Relaxed structures: P3121 AlAsO4(0001) on Fd-3m Si(111)

4 cells of AlAsO4(0001) on 7 of Si(111), with [11-20] along [2-31]; the film is strained by +2.5% and +2.5% in the plane and −1.3% along its normal. The learned potential PET-MAD placed the film on the substrate, for up to three pairs of terminations. DFT then relaxed up to 6 Å on each side of the interface, with the rest of the substrate held and the rest of the film rigid, and the same atoms of each slab alone.

The interface (20 Al, 20 As, 7 H, 80 O and 112 Si atoms), relaxed in r2SCAN+rVV10:
239
Lattice="-1.9202 9.9774 0 -7.6806 -6.6516 0 0 0 57.6" pbc="T T F"
H -5.749 -3.32 7.147
H -7.669 0.006 7.147
H -3.829 0.006 7.147
H -9.589 3.332 7.147
H -5.749 3.332 7.147
H -1.909 3.332 7.147
H -3.829 6.657 7.147
Si -5.752 -3.322 8.641
Si -7.672 0.004 8.641
Si -3.832 0.004 8.641
Si -9.592 3.33 8.641
Si -5.752 3.33 8.641
Si -1.911 3.33 8.641
Si -3.832 6.655 8.641
Si -7.673 -2.215 9.397
Si -3.833 -2.215 9.397
Si -5.753 1.111 9.397
Si -1.913 1.111 9.397
Si -7.673 4.437 9.397
Si -3.833 4.437 9.397
Si -1.912 7.763 9.397
Si -7.671 -2.214 11.746
Si -3.831 -2.214 11.746
Si -5.751 1.112 11.746
Si -1.911 1.112 11.746
Si -7.671 4.438 11.746
Si -3.831 4.438 11.746
Si -1.911 7.764 11.746
Si -7.671 -4.431 12.526
Si -5.751 -1.106 12.526
Si -1.911 -1.106 12.526
Si -7.671 2.22 12.526
Si -3.831 2.22 12.526
Si -5.751 5.546 12.526
Si -1.91 5.546 12.526
Si -7.681 -4.434 14.872
Si -5.76 -1.109 14.872
Si -1.92 -1.109 14.872
Si -7.681 2.217 14.872
Si -3.84 2.217 14.872
Si -5.76 5.543 14.872
Si -1.92 5.543 14.872
Si -5.76 -3.326 15.656
Si -7.681 0 15.656
Si -3.84 0 15.656
Si 0 0 15.656
Si -5.76 3.326 15.656
Si -1.92 3.326 15.656
Si -3.84 6.652 15.656
Si -5.76 -3.326 18.008
Si -7.681 0 18.008
Si -3.84 0 18.008
Si 0 0 18.008
Si -5.76 3.326 18.008
Si -1.92 3.326 18.008
Si -3.84 6.652 18.008
Si -7.681 -2.217 18.792
Si -3.84 -2.217 18.792
Si -5.76 1.109 18.792
Si -1.92 1.109 18.792
Si -7.681 4.434 18.792
Si -3.84 4.434 18.792
Si -1.92 7.76 18.792
Si -7.681 -2.217 21.144
Si -3.84 -2.217 21.144
Si -5.76 1.109 21.144
Si -1.92 1.109 21.144
Si -7.681 4.434 21.144
Si -3.84 4.434 21.144
Si -1.92 7.76 21.144
Si -7.681 -4.434 21.927
Si -5.76 -1.109 21.927
Si -1.92 -1.109 21.927
Si -7.681 2.217 21.927
Si -3.84 2.217 21.927
Si -5.76 5.543 21.927
Si -1.92 5.543 21.927
Si -7.681 -4.434 24.279
Si -5.76 -1.109 24.279
Si -1.92 -1.109 24.279
Si -7.681 2.217 24.279
Si -3.84 2.217 24.279
Si -5.76 5.543 24.279
Si -1.92 5.543 24.279
Si -5.76 -3.326 25.063
Si -7.681 0 25.063
Si -3.84 0 25.063
Si 0 0 25.063
Si -5.76 3.326 25.063
Si -1.92 3.326 25.063
Si -3.84 6.652 25.063
Si -7.668 -6.634 27.43
Si -5.764 -3.297 27.432
Si -7.701 -0.03 27.413
Si -3.816 -0.011 27.411
Si -5.749 3.346 27.386
Si -1.889 3.315 27.448
Si -3.842 6.689 27.415
Si -5.764 1.103 28.057
Si -3.822 4.464 28.119
Si -7.649 4.459 28.182
Si -1.907 7.78 28.195
Si -7.663 -2.216 28.312
Si -3.85 -2.206 28.267
Si -1.919 1.079 28.263
Si -5.787 1.159 30.359
Si -3.73 4.53 30.428
Si -7.68 4.443 30.541
Si -1.885 7.686 30.552
Si -7.747 -2.161 30.716
Si -3.889 -2.18 30.69
Si -1.952 1.072 30.654
Si -3.931 2.309 31.131
Si -7.664 2.216 31.165
Si -7.688 -4.452 31.338
Si -5.687 5.521 31.262
Si -1.876 -1.22 31.413
Si -5.814 -0.948 31.366
Si -1.963 5.581 31.563
O -5.912 -0.359 33
O -5.282 5.466 33.005
O -1.944 -1.632 33.136
Al -7.287 -5.413 33.498
Al -3.94 2.61 33.485
O -9.165 2.795 33.707
O -2.447 3.463 33.694
O -7.318 -2.54 34.034
O -3.789 1.02 34.249
O -7.667 4.781 34.272
As -2.622 8.385 34.313
As -5.066 -0.064 34.42
As -6.05 4.952 34.407
As -1.044 3.552 34.606
O -5.277 3.389 34.75
O -1.923 6.93 34.791
O -0.71 1.787 34.901
O -4.44 -1.504 34.956
O -6.042 0.725 35.572
O -1.294 -0.897 35.742
O -5.891 5.905 35.77
O -1.604 4.239 36.04
Al -5.799 2.349 36.224
Al -4.708 -2.541 36.318
Al -1.064 0.739 36.314
Al -1.869 5.958 36.277
O -7.329 2.918 36.834
O -2.603 1.215 36.918
O -6.315 -2.228 36.959
O -3.441 6.158 36.986
O -7.507 -5.555 37.51
O -8.328 -0.356 37.497
O -4.661 2.767 37.497
O -3.645 -2.12 37.633
As -7.029 -1.225 38.108
As -3.243 2.14 38.144
As -8.009 3.77 38.118
As -4.165 7.106 38.143
O -6.014 0.009 38.632
O -2.173 3.334 38.632
O -6.974 4.997 38.632
O -3.133 8.323 38.632
O -7.397 -2.202 39.439
O -3.557 1.124 39.439
O -8.357 2.787 39.439
O -4.517 6.113 39.439
Al -4.919 0.177 39.99
Al -1.079 3.503 39.99
Al -5.879 5.166 39.99
Al -2.039 8.492 39.99
O -4.37 -1.39 40.548
O -0.53 1.936 40.548
O -5.33 3.599 40.548
O -1.49 6.924 40.548
O -4.789 -3.992 41.306
O -0.948 -0.667 41.306
O -5.749 0.996 41.306
O -1.908 4.322 41.306
As -4.831 -2.392 41.825
As -0.991 0.934 41.825
As -5.791 2.597 41.825
As -1.951 5.923 41.825
O -6.399 -2.037 42.32
O -2.558 1.289 42.32
O -7.359 2.952 42.32
O -3.518 6.278 42.32
O -7.634 -5.459 43.129
O -3.794 -2.133 43.129
O -8.594 -0.47 43.129
O -4.754 2.856 43.129
Al -7.091 -1.173 43.678
Al -3.251 2.153 43.678
Al -8.051 3.816 43.678
Al -4.211 7.142 43.678
O -6.006 0.085 44.234
O -2.166 3.41 44.234
O -6.966 5.073 44.234
O -3.126 8.399 44.234
O -7.385 -2.299 44.997
O -3.545 1.027 44.997
O -8.345 2.69 44.997
O -4.505 6.016 44.997
As -4.91 0.188 45.513
As -1.069 3.514 45.513
As -5.87 5.177 45.513
As -2.03 8.503 45.513
O -4.362 -1.315 46.008
O -0.522 2.007 46.001
O -5.519 3.626 46.045
O -1.682 6.954 46.044
O -4.59 -3.938 46.823
O -0.756 -0.614 46.817
O -5.674 0.877 46.815
O -1.835 4.209 46.812
Al -5.811 2.496 47.34
Al -1.962 5.829 47.349
Al -4.573 -2.276 47.47
Al -0.741 1.049 47.463
O -7.412 2.432 48.143
O -3.565 5.768 48.146
O -5.99 -1.682 48.278
O -2.161 1.625 48.277
O -7.004 -5.295 48.508
O -3.162 -1.962 48.52
O -8.416 -0.416 48.525
O -4.582 2.91 48.507
As -7.71 3.808 49.242
As -3.868 7.144 49.243
O -6.289 4.662 49.431
O -2.447 8 49.437
As -7.082 -1.255 49.495
Al -8.269 1.2 49.493
As -3.254 2.059 49.495
Al -4.423 4.518 49.479
O -6.892 0.301 50.206
O -3.039 3.616 50.18
O -7.596 -2.483 50.392
O -3.758 0.852 50.41
O -8.191 2.785 50.469
O -4.352 6.095 50.454

The strained slab of P3121 AlAsO4(0001) alone (20 Al, 20 As and 80 O atoms), relaxed in r2SCAN+rVV10:
120
Lattice="-1.9202 9.9774 0 -7.6806 -6.6516 0 0 0 30.72" pbc="T T F"
O -7.924 -3.889 6.638
O -5.131 4.494 6.619
O -5.174 1.328 7.062
O -2.413 9.545 7.054
Al -7.471 -5.532 7.315
O -2.833 2.811 7.325
Al -4.548 2.905 7.31
O -7.686 4.246 7.392
O -6.991 -0.798 7.594
O -4.248 7.474 7.794
As -1.314 3.18 7.886
As -6.208 4.841 7.881
As -5.75 0.093 8.124
As -2.929 8.337 8.176
O -1.587 7.355 8.539
O -4.409 -0.845 8.6
O -4.569 -3.83 8.832
O -0.665 1.808 8.798
O -5.415 3.564 8.824
O -1.443 4.437 8.934
Al -4.518 -2.231 9.641
O -1.178 -0.765 9.641
O -6.064 0.951 9.577
Al -1.647 6.049 9.683
Al -1.181 0.832 10.213
Al -5.976 2.529 10.189
O -2.777 1.475 10.468
O -7.575 3.158 10.462
O -6.084 -2.192 10.554
O -3.205 6.082 10.578
O -3.44 -2.264 11.011
O -8.244 -0.561 11.043
O -7.687 -5.359 11.443
O -4.804 2.951 11.436
As -6.887 -1.267 11.702
As -4.005 7.041 11.704
As -3.325 2.267 11.841
As -8.127 3.933 11.842
O -5.966 0.033 12.26
O -2.126 3.359 12.26
O -6.926 5.021 12.26
O -3.086 8.347 12.26
O -7.35 -2.178 13.067
O -3.509 1.148 13.067
O -8.31 2.811 13.067
O -4.469 6.137 13.067
Al -4.871 0.201 13.618
Al -1.031 3.527 13.618
Al -5.831 5.19 13.618
Al -1.991 8.516 13.618
O -4.322 -1.366 14.176
O -0.482 1.96 14.176
O -5.282 3.623 14.176
O -1.442 6.949 14.176
O -4.741 -3.968 14.934
O -0.9 -0.642 14.934
O -5.701 1.02 14.934
O -1.86 4.346 14.934
As -4.784 -2.367 15.453
As -0.943 0.958 15.453
As -5.744 2.621 15.453
As -1.903 5.947 15.453
O -6.351 -2.013 15.948
O -2.511 1.313 15.948
O -7.311 2.976 15.948
O -3.471 6.302 15.948
O -7.586 -5.434 16.757
O -3.746 -2.109 16.757
O -8.546 -0.446 16.757
O -4.706 2.88 16.757
Al -7.043 -1.148 17.306
Al -3.203 2.177 17.306
Al -8.003 3.84 17.306
Al -4.163 7.166 17.306
O -5.958 0.109 17.862
O -2.118 3.434 17.862
O -6.918 5.097 17.862
O -3.078 8.423 17.862
O -7.338 -2.274 18.625
O -3.497 1.052 18.625
O -8.298 2.714 18.625
O -4.457 6.04 18.625
As -4.862 0.212 19.141
As -1.022 3.538 19.141
As -5.822 5.201 19.141
As -1.982 8.527 19.141
O -4.314 -1.291 19.636
O -0.474 2.031 19.629
O -5.471 3.651 19.673
O -1.634 6.978 19.672
O -0.709 -0.59 20.445
O -5.627 0.901 20.443
O -1.787 4.234 20.44
O -4.542 -3.913 20.451
Al -5.763 2.52 20.968
Al -1.914 5.853 20.977
Al -4.526 -2.252 21.098
Al -0.693 1.073 21.091
O -7.364 2.456 21.771
O -3.517 5.793 21.774
O -5.942 -1.657 21.906
O -2.113 1.649 21.905
O -6.956 -5.27 22.136
O -3.114 -1.938 22.148
O -4.534 2.934 22.135
O -8.368 -0.392 22.152
As -7.662 3.832 22.87
As -3.82 7.168 22.871
As -7.034 -1.23 23.123
Al -8.221 1.224 23.121
As -3.207 2.084 23.123
Al -4.375 4.542 23.107
O -6.241 4.686 23.059
O -2.399 8.024 23.064
O -6.844 0.325 23.834
O -2.992 3.64 23.808
O -7.549 -2.459 24.02
O -3.71 0.876 24.038
O -8.143 2.809 24.097
O -4.304 6.12 24.082
